Relaxed structures from a DFT study of the gas-phase protolysis IrH(CO)4 + N2H4 → Ir(NH2NH)(CO)4 + H2

They can include metastable forms and fragments. Learned potentials proposed many of the starting structures.

A free molecule (4 C, 3 H, 1 Ir, 2 N and 4 O atoms, singlet), relaxed in ωB97X-D3(BJ):
14
pbc="F F F"
Ir -0.389 -0.562 -0.327
C 0.936 -1.96 -0.694
O 1.754 -2.727 -0.886
C -1.903 -1.615 -0.902
O -2.801 -2.217 -1.26
C -0.839 0.956 -1.447
O -1.038 1.886 -2.081
C -0.925 -0.486 1.588
O -1.251 -0.457 2.675
N 1.295 0.531 0.231
H 1.697 0.973 -0.591
N 0.994 1.527 1.212
H 0.613 2.375 0.797
H 1.857 1.774 1.685
